Relaxed structures from a DFT study of an adlayer of NO on N/Ti-terminated TiN(100)

They can include metastable forms and reference structures, such as a clean host or a free molecule. Learned potentials proposed many of the starting structures, and made any amorphous part.

A slab (N60O12Ti48), relaxed in rev-vdW-DF2 with the first 48 atoms held:
120
Lattice="10.7848 0 0 -4.148 9.9552 0 0 0 22.5" pbc="T T F"
N 0.01 0 6
Ti 2.084 0.415 6
N 4.158 0.83 6
Ti 6.232 1.244 6
N 8.306 1.659 6
Ti -0.405 2.074 6
N 1.669 2.489 6
Ti 3.743 2.904 6
N 5.817 3.318 6
Ti 7.891 3.733 6
N -0.82 4.148 6
Ti 1.254 4.563 6
N 3.328 4.978 6
Ti 5.402 5.392 6
N 7.476 5.807 6
Ti -1.234 6.222 6
N 0.84 6.637 6
Ti 2.914 7.052 6
N 4.988 7.466 6
Ti 7.062 7.881 6
N -1.649 8.296 6
Ti 0.425 8.711 6
N 2.499 9.126 6
Ti 4.573 9.54 6
Ti 0.01 0 8.115
N 2.084 0.415 8.115
Ti 4.158 0.83 8.115
N 6.232 1.244 8.115
Ti 8.306 1.659 8.115
N -0.405 2.074 8.115
Ti 1.669 2.489 8.115
N 3.743 2.904 8.115
Ti 5.817 3.318 8.115
N 7.891 3.733 8.115
Ti -0.82 4.148 8.115
N 1.254 4.563 8.115
Ti 3.328 4.978 8.115
N 5.402 5.392 8.115
Ti 7.476 5.807 8.115
N -1.234 6.222 8.115
Ti 0.84 6.637 8.115
N 2.914 7.052 8.115
Ti 4.988 7.466 8.115
N 7.062 7.881 8.115
Ti -1.649 8.296 8.115
N 0.425 8.711 8.115
Ti 2.499 9.126 8.115
N 4.573 9.54 8.115
Ti 2.084 0.415 10.296
N 4.159 0.833 10.261
Ti 6.235 1.249 10.302
N 8.304 1.657 10.261
Ti -0.405 2.074 10.274
N 1.672 2.491 10.261
Ti 3.74 2.899 10.303
N 5.816 3.315 10.261
Ti 7.891 3.733 10.296
N -0.819 4.151 10.261
Ti 1.258 4.567 10.303
N 3.326 4.976 10.261
Ti 5.402 5.392 10.274
N 7.479 5.809 10.261
Ti -1.238 6.217 10.302
N 0.839 6.634 10.261
Ti 2.913 7.052 10.296
N 4.989 7.469 10.261
Ti 7.065 7.886 10.303
N -1.652 8.294 10.261
Ti 0.425 8.711 10.272
N 2.501 9.128 10.261
Ti 4.57 9.536 10.303
N -4.139 9.952 10.261
N -0.404 2.074 12.203
N 5.402 5.393 12.203
N 0.425 8.71 12.202
N 2.085 0.414 12.27
N 6.244 1.262 12.294
N 3.732 2.885 12.293
N 7.891 3.733 12.271
N 1.266 4.581 12.293
N -1.246 6.204 12.293
N 2.913 7.052 12.27
N 7.074 7.899 12.293
N 4.56 9.523 12.293
Ti 0.007 0.019 12.57
Ti 4.162 0.809 12.569
Ti 8.326 1.662 12.568
Ti 1.65 2.485 12.569
Ti 5.812 3.338 12.569
Ti -0.815 4.128 12.568
Ti 3.347 4.982 12.569
Ti 7.456 5.804 12.568
Ti 0.835 6.657 12.57
Ti 4.991 7.447 12.569
Ti -1.629 8.299 12.569
Ti 2.478 9.122 12.57
N -0.022 0.169 14.491
N 4.191 0.654 14.492
N 8.482 1.69 14.49
N 1.502 2.456 14.491
N 5.777 3.492 14.491
N -0.781 3.973 14.491
N 3.496 5.012 14.491
N 7.299 5.774 14.491
N 0.805 6.809 14.492
N 5.021 7.298 14.491
N -1.477 8.329 14.492
N 2.325 9.089 14.492
O -0.042 0.282 15.66
O 4.211 0.539 15.66
O 8.598 1.713 15.658
O 1.389 2.431 15.66
O 5.755 3.608 15.659
O -0.759 3.857 15.658
O 3.608 5.037 15.659
O 7.184 5.749 15.659
O 0.784 6.924 15.66
O 5.041 7.184 15.659
O -1.363 8.354 15.66
O 2.21 9.063 15.661

A slab (N62O14Ti48), relaxed in rev-vdW-DF2 with the first 48 atoms held:
124
Lattice="10.7848 0 0 -4.148 9.9552 0 0 0 22.5" pbc="T T F"
N 0.01 0 6
Ti 2.084 0.415 6
N 4.158 0.83 6
Ti 6.232 1.244 6
N 8.306 1.659 6
Ti -0.405 2.074 6
N 1.669 2.489 6
Ti 3.743 2.904 6
N 5.817 3.318 6
Ti 7.891 3.733 6
N -0.82 4.148 6
Ti 1.254 4.563 6
N 3.328 4.978 6
Ti 5.402 5.392 6
N 7.476 5.807 6
Ti -1.234 6.222 6
N 0.84 6.637 6
Ti 2.914 7.052 6
N 4.988 7.466 6
Ti 7.062 7.881 6
N -1.649 8.296 6
Ti 0.425 8.711 6
N 2.499 9.126 6
Ti 4.573 9.54 6
Ti 0.01 0 8.115
N 2.084 0.415 8.115
Ti 4.158 0.83 8.115
N 6.232 1.244 8.115
Ti 8.306 1.659 8.115
N -0.405 2.074 8.115
Ti 1.669 2.489 8.115
N 3.743 2.904 8.115
Ti 5.817 3.318 8.115
N 7.891 3.733 8.115
Ti -0.82 4.148 8.115
N 1.254 4.563 8.115
Ti 3.328 4.978 8.115
N 5.402 5.392 8.115
Ti 7.476 5.807 8.115
N -1.234 6.222 8.115
Ti 0.84 6.637 8.115
N 2.914 7.052 8.115
Ti 4.988 7.466 8.115
N 7.062 7.881 8.115
Ti -1.649 8.296 8.115
N 0.425 8.711 8.115
Ti 2.499 9.126 8.115
N 4.573 9.54 8.115
N 1.669 2.489 10.249
N 4.995 7.469 10.214
N -1.646 8.297 10.205
Ti 2.087 0.403 10.298
N 4.157 0.826 10.261
Ti 6.237 1.235 10.302
N 8.306 1.646 10.264
Ti -0.413 2.065 10.298
Ti 3.75 2.909 10.3
N 5.816 3.33 10.265
Ti 7.884 3.737 10.303
N -0.822 4.145 10.252
Ti 1.256 4.564 10.288
N 3.334 4.986 10.261
Ti 5.399 5.428 10.348
N 7.474 5.813 10.268
Ti -1.239 6.236 10.299
N 0.836 6.641 10.259
Ti 2.917 7.062 10.317
Ti 7.075 7.883 10.339
Ti 0.404 8.702 10.341
N 2.494 9.122 10.275
Ti 4.584 9.507 10.348
N -4.138 9.947 10.268
N 2.086 0.438 12.247
N 6.229 1.243 12.24
N -0.422 2.066 12.25
N 1.259 4.558 12.228
N -1.235 6.202 12.24
N 3.742 2.912 12.261
N 7.898 3.731 12.265
N 5.396 5.468 12.319
N 2.879 7.055 12.266
N 7.155 7.904 12.3
N 0.371 8.688 12.325
N 4.594 9.464 12.32
Ti 0.029 0.011 12.6
Ti 4.147 0.842 12.574
Ti 8.295 1.66 12.592
Ti 1.663 2.497 12.576
Ti 5.817 3.316 12.599
Ti -0.81 4.142 12.569
Ti 3.318 4.985 12.583
Ti 7.506 5.809 12.599
Ti 0.823 6.604 12.589
Ti 2.496 9.124 12.601
Ti -1.645 8.306 13.013
Ti 5.002 7.467 13.069
N 10.64 0.305 14.511
N 4.28 1.005 14.492
N 8.18 1.715 14.498
N 1.597 2.533 14.488
N 5.817 3.282 14.499
N -0.685 4.109 14.486
N 3.282 4.763 14.499
N 7.508 5.484 14.512
N 0.967 6.362 14.509
N 2.414 9.379 14.513
N -1.435 7.256 14.668
N 3.956 7.267 14.707
N 6.063 7.662 14.71
N -1.88 9.356 14.667
O 10.588 0.444 15.671
O 4.355 1.078 15.658
O 8.127 1.714 15.671
O 1.549 2.586 15.659
O 5.828 3.252 15.673
O -0.605 4.098 15.656
O 3.218 4.665 15.664
O 7.532 5.338 15.672
O 1.002 6.205 15.669
O 2.374 9.509 15.678
O -1.401 7.097 15.831
O -1.907 9.518 15.829
O 3.794 7.238 15.87
O 6.224 7.695 15.873

A slab (N62O14Ti48), relaxed in rev-vdW-DF2 with the first 48 atoms held:
124
Lattice="10.7848 0 0 -4.148 9.9552 0 0 0 22.5" pbc="T T F"
N 0.01 0 6
Ti 2.084 0.415 6
N 4.158 0.83 6
Ti 6.232 1.244 6
N 8.306 1.659 6
Ti -0.405 2.074 6
N 1.669 2.489 6
Ti 3.743 2.904 6
N 5.817 3.318 6
Ti 7.891 3.733 6
N -0.82 4.148 6
Ti 1.254 4.563 6
N 3.328 4.978 6
Ti 5.402 5.392 6
N 7.476 5.807 6
Ti -1.234 6.222 6
N 0.84 6.637 6
Ti 2.914 7.052 6
N 4.988 7.466 6
Ti 7.062 7.881 6
N -1.649 8.296 6
Ti 0.425 8.711 6
N 2.499 9.126 6
Ti 4.573 9.54 6
Ti 0.01 0 8.115
N 2.084 0.415 8.115
Ti 4.158 0.83 8.115
N 6.232 1.244 8.115
Ti 8.306 1.659 8.115
N -0.405 2.074 8.115
Ti 1.669 2.489 8.115
N 3.743 2.904 8.115
Ti 5.817 3.318 8.115
N 7.891 3.733 8.115
Ti -0.82 4.148 8.115
N 1.254 4.563 8.115
Ti 3.328 4.978 8.115
N 5.402 5.392 8.115
Ti 7.476 5.807 8.115
N -1.234 6.222 8.115
Ti 0.84 6.637 8.115
N 2.914 7.052 8.115
Ti 4.988 7.466 8.115
N 7.062 7.881 8.115
Ti -1.649 8.296 8.115
N 0.425 8.711 8.115
Ti 2.499 9.126 8.115
N 4.573 9.54 8.115
N 7.475 5.808 10.211
N 0.009 -0.001 10.251
Ti 2.085 0.414 10.29
N 4.159 0.836 10.258
Ti 6.231 1.249 10.297
N 8.305 1.658 10.253
Ti -0.405 2.076 10.283
N 1.675 2.494 10.257
Ti 3.748 2.921 10.323
N 5.818 3.324 10.267
Ti 7.884 3.749 10.301
N -0.823 4.152 10.258
Ti 1.252 4.572 10.301
N 3.337 4.979 10.27
Ti 5.422 5.396 10.332
Ti -1.26 6.213 10.333
N 0.833 6.634 10.27
Ti 2.924 7.036 10.325
N 4.989 7.46 10.268
Ti 7.062 7.866 10.301
N -1.653 8.29 10.26
Ti 0.426 8.703 10.288
N 2.5 9.119 10.258
Ti 4.571 9.533 10.296
N -0.395 2.074 12.224
N 7.895 3.722 12.247
N 0.416 8.711 12.231
N 2.084 0.411 12.259
N 6.248 1.241 12.264
N 3.751 2.926 12.289
N 1.226 4.568 12.262
N 5.44 5.402 12.318
N -1.292 6.201 12.318
N 2.927 7.027 12.291
N 7.064 7.902 12.255
N 4.563 9.541 12.255
Ti 0.009 0.012 12.587
Ti 4.162 0.825 12.583
Ti 8.325 1.655 12.559
Ti 1.658 2.475 12.573
Ti 5.855 3.313 12.62
Ti -0.83 4.126 12.604
Ti 0.822 6.652 12.601
Ti 5.013 7.489 12.614
Ti -1.656 8.304 12.58
Ti 2.486 9.128 12.572
Ti 3.286 4.969 12.695
Ti 7.49 5.816 13.039
N -0.005 0.074 14.499
N 4.174 0.799 14.489
N 8.501 1.641 14.479
N 1.652 2.318 14.481
N 5.895 2.968 14.527
N -0.615 3.939 14.515
N 2.777 4.857 14.538
N 0.779 6.813 14.506
N 4.868 7.82 14.523
N -1.445 8.44 14.499
N 2.347 9.15 14.483
N 7.764 4.771 14.687
N 7.315 6.889 14.689
N 5.008 5.289 14.854
O 8.579 1.63 15.648
O -0.055 0.132 15.67
O 4.201 0.771 15.662
O 1.622 2.295 15.653
O 5.952 2.743 15.677
O -0.546 3.813 15.677
O 2.501 4.802 15.682
O 0.776 6.885 15.677
O 4.805 8.036 15.674
O -1.346 8.502 15.664
O 2.295 9.143 15.655
O 7.823 4.62 15.851
O 7.314 7.05 15.852
O 4.919 5.261 16.001

A slab (N62O14Ti48), relaxed in rev-vdW-DF2 with the first 48 atoms held:
124
Lattice="10.7848 0 0 -4.148 9.9552 0 0 0 22.5" pbc="T T F"
N 0.01 0 6
Ti 2.084 0.415 6
N 4.158 0.83 6
Ti 6.232 1.244 6
N 8.306 1.659 6
Ti -0.405 2.074 6
N 1.669 2.489 6
Ti 3.743 2.904 6
N 5.817 3.318 6
Ti 7.891 3.733 6
N -0.82 4.148 6
Ti 1.254 4.563 6
N 3.328 4.978 6
Ti 5.402 5.392 6
N 7.476 5.807 6
Ti -1.234 6.222 6
N 0.84 6.637 6
Ti 2.914 7.052 6
N 4.988 7.466 6
Ti 7.062 7.881 6
N -1.649 8.296 6
Ti 0.425 8.711 6
N 2.499 9.126 6
Ti 4.573 9.54 6
Ti 0.01 0 8.115
N 2.084 0.415 8.115
Ti 4.158 0.83 8.115
N 6.232 1.244 8.115
Ti 8.306 1.659 8.115
N -0.405 2.074 8.115
Ti 1.669 2.489 8.115
N 3.743 2.904 8.115
Ti 5.817 3.318 8.115
N 7.891 3.733 8.115
Ti -0.82 4.148 8.115
N 1.254 4.563 8.115
Ti 3.328 4.978 8.115
N 5.402 5.392 8.115
Ti 7.476 5.807 8.115
N -1.234 6.222 8.115
Ti 0.84 6.637 8.115
N 2.914 7.052 8.115
Ti 4.988 7.466 8.115
N 7.062 7.881 8.115
Ti -1.649 8.296 8.115
N 0.425 8.711 8.115
Ti 2.499 9.126 8.115
N 4.573 9.54 8.115
N 0.01 0.001 10.25
N 4.158 0.828 10.25
N 3.339 4.981 10.216
N 7.465 5.804 10.216
Ti 2.084 0.415 10.295
Ti 6.229 1.246 10.288
N 8.307 1.662 10.25
Ti -0.405 2.085 10.303
N 1.673 2.496 10.262
Ti 3.744 2.926 10.308
N 5.817 3.329 10.27
Ti 7.885 3.752 10.312
N -0.813 4.154 10.275
Ti 1.275 4.573 10.346
Ti -1.255 6.212 10.346
N 0.833 6.63 10.275
Ti 2.92 7.033 10.312
N 4.987 7.456 10.27
Ti 7.061 7.859 10.308
N -1.653 8.289 10.262
Ti 0.425 8.699 10.303
N 2.497 9.123 10.25
Ti 4.575 9.539 10.288
Ti 5.402 5.392 10.37
N 6.235 1.243 12.236
N 4.57 9.542 12.236
N 2.084 0.415 12.255
N -0.401 2.086 12.254
N 3.755 2.896 12.251
N 7.892 3.719 12.258
N 1.324 4.582 12.314
N -1.304 6.203 12.314
N 2.912 7.066 12.258
N 7.05 7.889 12.251
N 0.421 8.699 12.254
N 5.402 5.392 12.393
Ti 0.006 0.002 12.571
Ti 4.162 0.827 12.571
Ti 8.307 1.651 12.569
Ti 1.688 2.481 12.579
Ti 5.826 3.291 12.595
Ti -0.827 4.136 12.604
Ti 0.846 6.649 12.604
Ti 4.978 7.495 12.595
Ti -1.668 8.304 12.579
Ti 2.498 9.134 12.569
Ti 3.331 4.978 13.05
Ti 7.474 5.807 13.049
N 10.767 0.03 14.482
N 4.185 0.799 14.482
N 8.365 1.545 14.483
N 1.583 2.297 14.495
N 5.928 2.959 14.513
N -0.594 4.06 14.513
N 0.614 6.724 14.513
N 4.876 7.827 14.513
N -1.564 8.486 14.495
N 2.44 9.242 14.483
N 3.54 3.931 14.698
N 7.736 4.764 14.698
N 3.068 6.022 14.698
N 7.264 6.854 14.697
O 10.732 0.067 15.654
O 4.221 0.763 15.654
O 8.359 1.471 15.654
O 1.515 2.213 15.661
O 5.968 2.773 15.667
O -0.482 4.024 15.679
O 0.503 6.759 15.679
O 4.836 8.013 15.666
O -1.496 8.571 15.661
O 2.446 9.316 15.654
O 3.557 3.768 15.86
O 7.791 4.611 15.861
O 3.013 6.175 15.861
O 7.247 7.018 15.86

A slab (N62O14Ti48), relaxed in rev-vdW-DF2 with the first 48 atoms held:
124
Lattice="10.7848 0 0 -4.148 9.9552 0 0 0 22.5" pbc="T T F"
N 0.01 0 6
Ti 2.084 0.415 6
N 4.158 0.83 6
Ti 6.232 1.244 6
N 8.306 1.659 6
Ti -0.405 2.074 6
N 1.669 2.489 6
Ti 3.743 2.904 6
N 5.817 3.318 6
Ti 7.891 3.733 6
N -0.82 4.148 6
Ti 1.254 4.563 6
N 3.328 4.978 6
Ti 5.402 5.392 6
N 7.476 5.807 6
Ti -1.234 6.222 6
N 0.84 6.637 6
Ti 2.914 7.052 6
N 4.988 7.466 6
Ti 7.062 7.881 6
N -1.649 8.296 6
Ti 0.425 8.711 6
N 2.499 9.126 6
Ti 4.573 9.54 6
Ti 0.01 0 8.115
N 2.084 0.415 8.115
Ti 4.158 0.83 8.115
N 6.232 1.244 8.115
Ti 8.306 1.659 8.115
N -0.405 2.074 8.115
Ti 1.669 2.489 8.115
N 3.743 2.904 8.115
Ti 5.817 3.318 8.115
N 7.891 3.733 8.115
Ti -0.82 4.148 8.115
N 1.254 4.563 8.115
Ti 3.328 4.978 8.115
N 5.402 5.392 8.115
Ti 7.476 5.807 8.115
N -1.234 6.222 8.115
Ti 0.84 6.637 8.115
N 2.914 7.052 8.115
Ti 4.988 7.466 8.115
N 7.062 7.881 8.115
Ti -1.649 8.296 8.115
N 0.425 8.711 8.115
Ti 2.499 9.126 8.115
N 4.573 9.54 8.115
N 8.302 1.653 10.249
N -0.821 4.147 10.247
N 3.328 4.979 10.209
N -1.647 8.297 10.209
Ti 2.094 0.408 10.31
N 4.153 0.839 10.271
Ti 6.22 1.237 10.301
Ti -0.398 2.073 10.284
N 1.674 2.495 10.261
Ti 3.734 2.931 10.345
N 5.809 3.32 10.26
Ti 7.887 3.739 10.283
Ti 1.262 4.569 10.306
Ti 5.393 5.399 10.31
N 7.481 5.814 10.261
Ti -1.232 6.232 10.306
N 0.841 6.639 10.269
Ti 2.918 7.033 10.336
N 4.998 7.465 10.272
Ti 7.09 7.883 10.344
Ti 0.406 8.708 10.336
N 2.49 9.113 10.275
Ti 4.57 9.526 10.3
N -4.134 9.948 10.26
N -0.413 2.064 12.226
N 7.884 3.722 12.225
N 2.084 0.442 12.255
N 6.231 1.238 12.258
N 3.722 2.969 12.33
N 1.22 4.573 12.258
N 5.429 5.404 12.256
N -1.212 6.196 12.257
N 2.929 6.987 12.306
N 7.13 7.886 12.33
N 0.36 8.7 12.306
N 4.568 9.537 12.257
Ti 8.309 1.664 12.537
Ti 0.014 0.014 12.592
Ti 4.156 0.829 12.587
Ti 1.635 2.499 12.58
Ti 5.829 3.328 12.593
Ti -0.833 4.129 12.586
Ti 7.499 5.78 12.58
Ti 0.838 6.635 12.565
Ti 4.988 7.465 12.587
Ti 2.503 9.13 12.633
Ti 3.33 4.973 13.039
Ti -1.654 8.295 13.039
N 10.592 0.096 14.498
N 4.372 0.887 14.503
N 8.371 1.758 14.458
N 1.403 2.341 14.499
N 5.984 3.168 14.498
N -0.892 4.043 14.501
N 7.447 5.501 14.499
N 1.034 6.93 14.502
N 4.956 7.69 14.503
N 2.563 9.22 14.522
N 2.294 4.723 14.683
N 4.385 5.183 14.687
N -1.487 7.243 14.682
N -1.866 9.352 14.687
O 8.404 1.808 15.628
O 10.493 0.165 15.663
O 4.481 0.93 15.669
O 1.257 2.291 15.66
O 6.085 3.103 15.664
O -0.96 3.945 15.669
O 7.459 5.345 15.661
O 1.098 7.025 15.664
O 4.952 7.808 15.669
O 2.57 9.228 15.698
O 2.137 4.704 15.846
O -1.444 7.092 15.846
O 4.532 5.221 15.851
O -1.888 9.499 15.851

A slab (N64O16Ti48), relaxed in rev-vdW-DF2 with the first 48 atoms held:
128
Lattice="10.7848 0 0 -4.148 9.9552 0 0 0 22.5" pbc="T T F"
N 0.01 0 6
Ti 2.084 0.415 6
N 4.158 0.83 6
Ti 6.232 1.244 6
N 8.306 1.659 6
Ti -0.405 2.074 6
N 1.669 2.489 6
Ti 3.743 2.904 6
N 5.817 3.318 6
Ti 7.891 3.733 6
N -0.82 4.148 6
Ti 1.254 4.563 6
N 3.328 4.978 6
Ti 5.402 5.392 6
N 7.476 5.807 6
Ti -1.234 6.222 6
N 0.84 6.637 6
Ti 2.914 7.052 6
N 4.988 7.466 6
Ti 7.062 7.881 6
N -1.649 8.296 6
Ti 0.425 8.711 6
N 2.499 9.126 6
Ti 4.573 9.54 6
Ti 0.01 0 8.115
N 2.084 0.415 8.115
Ti 4.158 0.83 8.115
N 6.232 1.244 8.115
Ti 8.306 1.659 8.115
N -0.405 2.074 8.115
Ti 1.669 2.489 8.115
N 3.743 2.904 8.115
Ti 5.817 3.318 8.115
N 7.891 3.733 8.115
Ti -0.82 4.148 8.115
N 1.254 4.563 8.115
Ti 3.328 4.978 8.115
N 5.402 5.392 8.115
Ti 7.476 5.807 8.115
N -1.234 6.222 8.115
Ti 0.84 6.637 8.115
N 2.914 7.052 8.115
Ti 4.988 7.466 8.115
N 7.062 7.881 8.115
Ti -1.649 8.296 8.115
N 0.425 8.711 8.115
Ti 2.499 9.126 8.115
N 4.573 9.54 8.115
N 4.158 0.83 10.204
N 3.326 4.971 10.211
N 7.476 5.807 10.224
N 0.842 6.643 10.211
Ti 2.09 0.41 10.29
Ti 6.226 1.249 10.291
N 8.307 1.673 10.256
Ti -0.412 2.086 10.291
N 1.675 2.488 10.261
Ti 3.748 2.892 10.322
N 5.815 3.326 10.271
Ti 7.882 3.776 10.337
N -0.809 4.16 10.276
Ti 1.283 4.574 10.35
Ti 5.372 5.39 10.35
Ti -1.204 6.224 10.35
Ti 2.885 7.04 10.35
N 4.977 7.454 10.276
Ti 7.071 7.839 10.337
N -1.647 8.288 10.271
Ti 0.42 8.723 10.322
N 2.493 9.126 10.261
Ti 4.58 9.529 10.291
N -4.139 9.941 10.256
N 2.069 0.406 12.23
N 6.247 1.253 12.23
N -0.407 2.078 12.231
N 4.575 9.537 12.231
N 3.757 2.821 12.287
N 7.879 3.809 12.304
N 1.325 4.544 12.291
N 5.304 5.369 12.309
N -1.136 6.245 12.309
N 2.843 7.07 12.291
N 7.074 7.805 12.304
N 0.411 8.793 12.287
Ti 0.013 0.014 12.578
Ti 8.303 1.645 12.578
Ti 1.672 2.473 12.586
Ti 5.826 3.299 12.619
Ti -0.81 4.127 12.618
Ti 4.978 7.487 12.618
Ti -1.658 8.316 12.619
Ti 2.496 9.141 12.586
Ti 4.158 0.83 12.955
Ti 3.342 4.957 13.037
Ti 7.476 5.807 13.05
Ti 0.826 6.657 13.037
N 0.004 0.183 14.474
N 8.312 1.476 14.474
N 1.378 2.567 14.507
N 6.168 3.199 14.533
N -0.978 3.737 14.501
N 5.146 7.877 14.501
N -2.001 8.416 14.533
N 2.789 9.047 14.507
N 3.097 0.74 14.627
N 5.219 0.919 14.627
N 3.64 3.913 14.677
N 0.843 5.56 14.69
N 6.415 5.72 14.692
N -2.248 5.895 14.692
N 3.326 6.054 14.69
N 0.528 7.701 14.677
O -0.028 0.231 15.646
O 8.344 1.429 15.646
O 1.261 2.545 15.668
O 6.294 3.164 15.694
O -1.006 3.585 15.661
O 5.174 8.03 15.661
O -2.126 8.45 15.694
O 2.907 9.069 15.668
O 2.963 0.74 15.792
O 5.353 0.919 15.792
O 3.688 3.764 15.842
O 0.479 7.85 15.842
O 0.824 5.434 15.857
O 6.279 5.714 15.858
O -2.111 5.901 15.858
O 3.345 6.181 15.858

A slab (N64O16Ti48), relaxed in rev-vdW-DF2 with the first 48 atoms held:
128
Lattice="10.7848 0 0 -4.148 9.9552 0 0 0 22.5" pbc="T T F"
N 0.01 0 6
Ti 2.084 0.415 6
N 4.158 0.83 6
Ti 6.232 1.244 6
N 8.306 1.659 6
Ti -0.405 2.074 6
N 1.669 2.489 6
Ti 3.743 2.904 6
N 5.817 3.318 6
Ti 7.891 3.733 6
N -0.82 4.148 6
Ti 1.254 4.563 6
N 3.328 4.978 6
Ti 5.402 5.392 6
N 7.476 5.807 6
Ti -1.234 6.222 6
N 0.84 6.637 6
Ti 2.914 7.052 6
N 4.988 7.466 6
Ti 7.062 7.881 6
N -1.649 8.296 6
Ti 0.425 8.711 6
N 2.499 9.126 6
Ti 4.573 9.54 6
Ti 0.01 0 8.115
N 2.084 0.415 8.115
Ti 4.158 0.83 8.115
N 6.232 1.244 8.115
Ti 8.306 1.659 8.115
N -0.405 2.074 8.115
Ti 1.669 2.489 8.115
N 3.743 2.904 8.115
Ti 5.817 3.318 8.115
N 7.891 3.733 8.115
Ti -0.82 4.148 8.115
N 1.254 4.563 8.115
Ti 3.328 4.978 8.115
N 5.402 5.392 8.115
Ti 7.476 5.807 8.115
N -1.234 6.222 8.115
Ti 0.84 6.637 8.115
N 2.914 7.052 8.115
Ti 4.988 7.466 8.115
N 7.062 7.881 8.115
Ti -1.649 8.296 8.115
N 0.425 8.711 8.115
Ti 2.499 9.126 8.115
N 4.573 9.54 8.115
N 1.673 2.493 10.216
N 5.82 3.318 10.204
N -0.825 4.147 10.216
N 4.991 7.469 10.247
N 2.492 9.12 10.248
N 0.014 0.018 10.272
Ti 2.073 0.448 10.338
N 4.152 0.828 10.27
Ti 6.228 1.257 10.283
N 8.305 1.668 10.263
Ti 3.754 2.902 10.315
Ti 7.883 3.735 10.333
N 3.329 4.97 10.263
Ti 5.41 5.38 10.286
N 7.484 5.803 10.27
Ti -1.225 6.188 10.345
N 0.834 6.621 10.274
Ti 2.903 7.047 10.284
Ti 7.083 7.881 10.297
N -1.649 8.295 10.279
Ti 0.403 8.7 10.317
Ti 4.582 9.545 10.28
Ti -0.406 2.109 10.351
Ti 1.251 4.535 10.359
N 6.235 1.234 12.227
N 5.404 5.398 12.227
N 2.914 7.044 12.23
N 4.568 9.543 12.227
N 2.069 0.49 12.313
N -0.446 2.133 12.3
N 3.829 2.917 12.285
N 7.818 3.721 12.305
N 1.299 4.511 12.299
N -1.23 6.176 12.325
N 7.07 7.888 12.25
N 0.406 8.692 12.275
Ti 4.194 0.834 12.608
Ti 8.294 1.654 12.61
Ti 3.355 4.973 12.568
Ti 7.437 5.816 12.63
Ti 4.975 7.456 12.571
Ti 2.513 9.132 12.555
Ti 6.604 9.949 12.611
Ti 0.875 6.634 12.66
Ti -1.669 8.324 12.661
Ti 1.695 2.458 13.039
Ti 5.831 3.31 12.964
Ti -0.837 4.137 13.084
N 4.316 0.522 14.51
N 8.511 1.376 14.518
N 3.208 5.17 14.504
N 7.199 6.181 14.535
N 1.224 6.907 14.534
N 4.795 7.406 14.466
N -1.837 8.703 14.528
N 2.637 9.215 14.46
N 6.388 9.568 14.48
N 6.134 2.261 14.627
N 5.585 4.335 14.642
N 0.726 1.91 14.683
N 2.794 2.577 14.671
N 8.907 3.945 14.727
N 0.268 4.351 14.732
N -1.07 6.554 14.852
O 4.75 7.416 15.638
O 2.688 9.202 15.631
O 6.318 9.452 15.642
O 4.347 0.397 15.672
O 8.536 1.237 15.678
O 3.193 5.285 15.665
O 7.085 6.336 15.691
O 1.442 7.004 15.686
O -1.924 8.948 15.676
O 0.647 1.808 15.85
O 6.175 2.119 15.791
O 2.943 2.57 15.836
O 5.539 4.458 15.808
O 8.754 3.894 15.891
O 0.404 4.363 15.899
O -1.033 6.648 15.995
